Relaxed structures: YCuAl4Ge2

In YCuAl4Ge2, every Y atom was replaced by La or Nd. Each began in the structure of YCuAl4Ge2, and the atoms and the lattice relaxed within its symmetry.

YCuAl4Ge2 (R-3m), relaxed in PBEsol (our DFT code):
{"group": "R-3m", "cell": {"a": 4.113, "c": 30.3}, "sites": [["Al", "6c", 0, 0, 0.1901], ["Al", "6c", 0, 0, 0.4195], ["Cu", "3b", 0, 0, 0.5], ["Ge", "6c", 0, 0, 0.2774], ["Y", "3a", 0, 0, 0]]}

YCuAl4Ge2 (R-3m), relaxed in BEEF-vdW (VASP):
{"group": "R-3m", "cell": {"a": 4.159, "c": 30.724}, "sites": [["Al", "6c", 0, 0, 0.1901], ["Al", "6c", 0, 0, 0.4197], ["Cu", "3b", 0, 0, 0.5], ["Ge", "6c", 0, 0, 0.277], ["Y", "3a", 0, 0, 0]]}

YCuAl4Ge2 (R-3m), relaxed in r2SCAN+SOC (our DFT code):
{"group": "R-3m", "cell": {"a": 4.121, "c": 30.58}, "sites": [["Al", "6c", 0, 0, 0.1897], ["Al", "6c", 0, 0, 0.4204], ["Cu", "3b", 0, 0, 0.5], ["Ge", "6c", 0, 0, 0.2764], ["Y", "3a", 0, 0, 0]]}

YCuAl4Ge2 (R-3m), relaxed in HSE06 (our DFT code):
{"group": "R-3m", "cell": {"a": 4.132, "c": 30.566}, "sites": [["Al", "6c", 0, 0, 0.1898], ["Al", "6c", 0, 0, 0.4199], ["Cu", "3b", 0, 0, 0.5], ["Ge", "6c", 0, 0, 0.2766], ["Y", "3a", 0, 0, 0]]}

YCuAl4Ge2 (R-3m), relaxed in vdW-DF (SIESTA):
{"group": "R-3m", "cell": {"a": 4.218, "c": 31.167}, "sites": [["Al", "6c", 0, 0, 0.1897], ["Al", "6c", 0, 0, 0.4198], ["Cu", "3b", 0, 0, 0.5], ["Ge", "6c", 0, 0, 0.2771], ["Y", "3a", 0, 0, 0]]}

LaCuAl4Ge2 (R-3m), relaxed in BEEF-vdW (VASP):
{"group": "R-3m", "cell": {"a": 4.201, "c": 31.81}, "sites": [["Al", "6c", 0, 0, 0.189], ["Al", "6c", 0, 0, 0.4219], ["Cu", "3b", 0, 0, 0.5], ["Ge", "6c", 0, 0, 0.2729], ["La", "3a", 0, 0, 0]]}

LaCuAl4Ge2 (R-3m), relaxed in r2SCAN+SOC (our DFT code):
{"group": "R-3m", "cell": {"a": 4.165, "c": 31.624}, "sites": [["Al", "6c", 0, 0, 0.1887], ["Al", "6c", 0, 0, 0.4226], ["Cu", "3b", 0, 0, 0.5], ["Ge", "6c", 0, 0, 0.2724], ["La", "3a", 0, 0, 0]]}

LaCuAl4Ge2 (R-3m), relaxed in HSE06 (our DFT code):
{"group": "R-3m", "cell": {"a": 4.177, "c": 31.554}, "sites": [["Al", "6c", 0, 0, 0.1888], ["Al", "6c", 0, 0, 0.4219], ["Cu", "3b", 0, 0, 0.5], ["Ge", "6c", 0, 0, 0.2727], ["La", "3a", 0, 0, 0]]}

LaCuAl4Ge2 (R-3m), relaxed in vdW-DF (SIESTA):
{"group": "R-3m", "cell": {"a": 4.268, "c": 32.227}, "sites": [["Al", "6c", 0, 0, 0.1886], ["Al", "6c", 0, 0, 0.422], ["Cu", "3b", 0, 0, 0.5], ["Ge", "6c", 0, 0, 0.273], ["La", "3a", 0, 0, 0]]}
